Relaxed surfaces of PdMg2F6 (P42/mnm)

Miller indices refer to the conventional cell with roughly a = 4.7 Å, c = 9.5 Å. A slab's termination, or an adsorbate's site, needn't be the most stable one. Unless it was free, the lattice is the bulk crystal's, which may come from another functional.

A (100) slab (24 F, 8 Mg and 4 Pd atoms, net moment 4 μB), relaxed in r2SCAN:
36
Lattice="4.7641 0 0 0 9.4496 0 0 0 23.4152" pbc="T T F"
F 4.22 1.555 7.05
F 4.22 7.894 7.05
F 3.858 4.725 7.268
Pd 0.288 0 7.973
Mg 4.576 3.145 8.137
Mg 4.576 6.304 8.137
F 1.044 1.645 8.949
F 0.888 4.725 8.856
F 1.044 7.805 8.949
F 3.31 3.004 9.587
F 3.31 6.446 9.587
F 3.231 0 9.822
Mg 2.321 1.537 10.532
Pd 2.262 4.725 10.497
Mg 2.321 7.913 10.532
F 1.324 0 11.36
F 1.225 2.996 11.355
F 1.225 6.453 11.355
F 3.607 1.728 12.06
F 3.706 4.725 12.055
F 3.607 7.721 12.06
Pd 4.644 0 12.918
Mg 4.703 3.188 12.883
Mg 4.703 6.261 12.883
F 0.849 4.725 13.593
F 0.927 1.721 13.828
F 0.927 7.729 13.828
F 3.426 3.08 14.466
F 3.426 6.369 14.466
F 3.27 0 14.559
Mg 2.194 1.58 15.279
Mg 2.194 7.87 15.279
Pd 2.67 4.725 15.443
F 1.476 0 16.147
F 1.838 3.17 16.365
F 1.838 6.28 16.365

A (100) slab with CO added as an adsorbate (1 C, 48 F, 16 Mg, 1 O and 8 Pd atoms, net moment 8 μB), relaxed in r2SCAN with the first 42 atoms held:
74
Lattice="-9.5282 0 0 -4.7641 -9.4496 0 0 0 23.4152" pbc="T T F"
F -10.073 -7.894 5.8
F -5.308 -7.894 5.8
F -10.073 -1.555 5.8
F -5.308 -1.555 5.8
F -10.434 -4.725 6.018
F -5.67 -4.725 6.018
Pd -9.24 0 6.723
Pd -4.476 0 6.723
Mg -9.717 -6.304 6.887
Mg -4.953 -6.304 6.887
Mg -9.717 -3.145 6.887
Mg -4.953 -3.145 6.887
F -8.641 -4.725 7.606
F -3.876 -4.725 7.606
F -13.248 -7.805 7.699
F -8.484 -7.805 7.699
F -8.484 -1.645 7.699
F -3.72 -1.645 7.699
F -10.983 -6.446 8.337
F -6.219 -6.446 8.337
F -10.983 -3.004 8.337
F -6.219 -3.004 8.337
F -6.297 0 8.572
F -1.533 0 8.572
Pd -7.266 -4.725 9.247
Pd -2.502 -4.725 9.247
Mg -11.971 -7.913 9.282
Mg -7.207 -7.913 9.282
Mg -7.207 -1.537 9.282
Mg -2.443 -1.537 9.282
F -8.303 -6.453 10.105
F -3.539 -6.453 10.105
F -8.303 -2.996 10.105
F -3.539 -2.996 10.105
F -8.204 0 10.11
F -3.44 0 10.11
F -10.685 -7.721 10.81
F -5.921 -7.721 10.81
F -10.586 -4.725 10.805
F -5.822 -4.725 10.805
F -5.921 -1.728 10.81
F -1.157 -1.728 10.81
Mg -9.577 -6.274 11.642
Mg -4.834 -6.261 11.635
Mg -9.596 -3.186 11.627
Mg -4.831 -3.187 11.629
Pd -9.639 -9.445 11.672
Pd -0.127 -0.002 11.663
F -8.683 -4.721 12.341
F -3.913 -4.724 12.355
F -13.379 -7.726 12.577
F -8.58 -7.741 12.595
F -8.604 -1.719 12.567
F -3.84 -1.728 12.559
F -10.871 -6.386 13.207
F -6.124 -6.343 13.208
F -10.874 -3.078 13.21
F -6.096 -3.056 13.226
F -11.027 -9.448 13.303
F -1.513 -0.035 13.287
Mg -12.086 -7.87 13.997
Mg -7.341 -1.564 14.012
Mg -2.585 -1.586 14.008
Mg -7.291 -7.88 14.081
Pd -11.648 -4.731 14.182
Pd -6.914 -4.7 14.17
F -12.829 -9.432 14.889
F -3.317 -0.029 14.891
F -7.844 -6.228 15.041
F -12.49 -6.31 15.102
F -2.952 -3.162 15.106
F -7.749 -3.133 15.092
C -5.699 -7.881 15.922
O -5.148 -7.821 16.896

A (100) slab with CO added as an adsorbate (1 C, 48 F, 16 Mg, 1 O and 8 Pd atoms, net moment 4 μB), relaxed in r2SCAN with the first 42 atoms held:
74
Lattice="-9.5282 0 0 -4.7641 -9.4496 0 0 0 23.4152" pbc="T T F"
F -10.073 -7.894 5.8
F -5.308 -7.894 5.8
F -10.073 -1.555 5.8
F -5.308 -1.555 5.8
F -10.434 -4.725 6.018
F -5.67 -4.725 6.018
Pd -9.24 0 6.723
Pd -4.476 0 6.723
Mg -9.717 -6.304 6.887
Mg -4.953 -6.304 6.887
Mg -9.717 -3.145 6.887
Mg -4.953 -3.145 6.887
F -8.641 -4.725 7.606
F -3.876 -4.725 7.606
F -13.248 -7.805 7.699
F -8.484 -7.805 7.699
F -8.484 -1.645 7.699
F -3.72 -1.645 7.699
F -10.983 -6.446 8.337
F -6.219 -6.446 8.337
F -10.983 -3.004 8.337
F -6.219 -3.004 8.337
F -6.297 0 8.572
F -1.533 0 8.572
Pd -7.266 -4.725 9.247
Pd -2.502 -4.725 9.247
Mg -11.971 -7.913 9.282
Mg -7.207 -7.913 9.282
Mg -7.207 -1.537 9.282
Mg -2.443 -1.537 9.282
F -8.303 -6.453 10.105
F -3.539 -6.453 10.105
F -8.303 -2.996 10.105
F -3.539 -2.996 10.105
F -8.204 0 10.11
F -3.44 0 10.11
F -10.685 -7.721 10.81
F -5.921 -7.721 10.81
F -10.586 -4.725 10.805
F -5.822 -4.725 10.805
F -5.921 -1.728 10.81
F -1.157 -1.728 10.81
Mg -4.804 -6.259 11.632
Mg -9.601 -3.19 11.625
Mg -4.8 -3.198 11.632
Pd -4.824 -0.011 11.648
Pd -0.069 -0.002 11.647
Mg -9.633 -6.252 11.67
F -8.716 -4.728 12.388
F -3.881 -4.73 12.371
F -8.538 -1.782 12.519
F -13.312 -7.693 12.576
F -8.611 -7.664 12.599
F -3.808 -1.756 12.581
F -10.9 -3.017 13.112
F -6.195 -9.393 13.21
F -6.052 -6.383 13.227
F -6.059 -3.126 13.216
F -6.156 -0.09 13.235
F -10.962 -6.357 13.355
Mg -11.996 -8.019 13.927
Mg -7.301 -7.832 13.992
Mg -7.296 -1.691 13.966
Mg -2.472 -1.519 13.952
Pd -6.824 -4.755 14.2
Pd -11.57 -4.6 14.41
F -8.039 -0.127 14.743
F -7.976 -9.41 14.825
F -7.654 -6.289 15.133
F -7.671 -3.222 15.115
F -2.671 -2.905 15.262
F -12.157 -7.087 15.618
C -12.188 -5.534 15.914
O -3.056 -5.281 16.97

A (100) slab with CO added as an adsorbate (1 C, 48 F, 16 Mg, 1 O and 8 Pd atoms, net moment 6 μB), relaxed in r2SCAN with the first 42 atoms held:
74
Lattice="-9.5282 0 0 -4.7641 -9.4496 0 0 0 23.4152" pbc="T T F"
F -10.073 -7.894 5.8
F -5.308 -7.894 5.8
F -10.073 -1.555 5.8
F -5.308 -1.555 5.8
F -10.434 -4.725 6.018
F -5.67 -4.725 6.018
Pd -9.24 0 6.723
Pd -4.476 0 6.723
Mg -9.717 -6.304 6.887
Mg -4.953 -6.304 6.887
Mg -9.717 -3.145 6.887
Mg -4.953 -3.145 6.887
F -8.641 -4.725 7.606
F -3.876 -4.725 7.606
F -13.248 -7.805 7.699
F -8.484 -7.805 7.699
F -8.484 -1.645 7.699
F -3.72 -1.645 7.699
F -10.983 -6.446 8.337
F -6.219 -6.446 8.337
F -10.983 -3.004 8.337
F -6.219 -3.004 8.337
F -6.297 0 8.572
F -1.533 0 8.572
Pd -7.266 -4.725 9.247
Pd -2.502 -4.725 9.247
Mg -11.971 -7.913 9.282
Mg -7.207 -7.913 9.282
Mg -7.207 -1.537 9.282
Mg -2.443 -1.537 9.282
F -8.303 -6.453 10.105
F -3.539 -6.453 10.105
F -8.303 -2.996 10.105
F -3.539 -2.996 10.105
F -8.204 0 10.11
F -3.44 0 10.11
F -10.685 -7.721 10.81
F -5.921 -7.721 10.81
F -10.586 -4.725 10.805
F -5.822 -4.725 10.805
F -5.921 -1.728 10.81
F -1.157 -1.728 10.81
Mg -9.591 -6.303 11.615
Mg -9.597 -3.163 11.609
Pd -4.886 -9.445 11.671
Mg -4.871 -6.259 11.652
Mg -4.831 -3.159 11.686
Pd -4.841 -0.016 11.66
F -8.563 -4.713 12.365
F -3.976 -4.744 12.407
F -3.642 -1.758 12.426
F -8.592 -1.704 12.505
F -8.607 -7.707 12.64
F -3.893 -7.702 12.618
F -6.354 -6.474 13.128
F -11.024 -9.361 13.166
F -10.831 -6.372 13.202
F -10.813 -3.157 13.212
F -5.946 -2.736 13.233
F -1.432 -0.129 13.37
Mg -7.277 -1.565 13.928
Mg -12.088 -7.873 14.005
Pd -7.279 -4.876 14.031
Mg -2.568 -1.703 13.994
Mg -7.315 -8.1 14.065
Pd -11.592 -4.771 14.199
F -8.03 -3.186 14.784
F -3.448 -0.204 14.768
F -7.94 -0.023 14.875
F -12.425 -6.314 15.123
F -2.891 -3.246 15.136
F -6.988 -7.095 15.608
C -6.392 -5.216 15.619
O -5.805 -5.048 16.574

A (100) slab (48 F, 16 Mg and 8 Pd atoms, net moment 8 μB), relaxed in r2SCAN with the first 42 atoms held:
72
Lattice="-9.5282 0 0 -4.7641 -9.4496 0 0 0 23.4152" pbc="T T F"
F -10.073 -7.894 5.8
F -5.308 -7.894 5.8
F -10.073 -1.555 5.8
F -5.308 -1.555 5.8
F -10.434 -4.725 6.018
F -5.67 -4.725 6.018
Pd -9.24 0 6.723
Pd -4.476 0 6.723
Mg -9.717 -6.304 6.887
Mg -4.953 -6.304 6.887
Mg -9.717 -3.145 6.887
Mg -4.953 -3.145 6.887
F -8.641 -4.725 7.606
F -3.876 -4.725 7.606
F -13.248 -7.805 7.699
F -8.484 -7.805 7.699
F -8.484 -1.645 7.699
F -3.72 -1.645 7.699
F -10.983 -6.446 8.337
F -6.219 -6.446 8.337
F -10.983 -3.004 8.337
F -6.219 -3.004 8.337
F -6.297 0 8.572
F -1.533 0 8.572
Pd -7.266 -4.725 9.247
Pd -2.502 -4.725 9.247
Mg -11.971 -7.913 9.282
Mg -7.207 -7.913 9.282
Mg -7.207 -1.537 9.282
Mg -2.443 -1.537 9.282
F -8.303 -6.453 10.105
F -3.539 -6.453 10.105
F -8.303 -2.996 10.105
F -3.539 -2.996 10.105
F -8.204 0 10.11
F -3.44 0 10.11
F -10.685 -7.721 10.81
F -5.921 -7.721 10.81
F -10.586 -4.725 10.805
F -5.822 -4.725 10.805
F -5.921 -1.728 10.81
F -1.157 -1.728 10.81
Mg -9.592 -6.264 11.635
Mg -4.828 -6.264 11.634
Mg -9.592 -3.186 11.634
Mg -4.828 -3.186 11.634
Pd -4.885 0 11.667
Pd -0.121 0 11.667
F -8.681 -4.724 12.356
F -3.916 -4.725 12.357
F -13.362 -7.729 12.569
F -8.598 -7.73 12.569
F -8.598 -1.72 12.569
F -3.833 -1.72 12.568
F -10.869 -6.384 13.212
F -6.105 -6.384 13.213
F -10.87 -3.065 13.212
F -6.105 -3.065 13.213
F -6.26 0 13.307
F -1.495 0 13.309
Mg -12.101 -7.875 14.023
Mg -7.337 -7.875 14.024
Mg -7.337 -1.576 14.023
Mg -2.573 -1.575 14.023
Pd -11.645 -4.725 14.181
Pd -6.882 -4.725 14.18
F -8.059 -0.001 14.891
F -3.296 -0.001 14.892
F -12.484 -6.294 15.101
F -7.72 -6.294 15.101
F -7.721 -3.157 15.1
F -2.956 -3.156 15.101
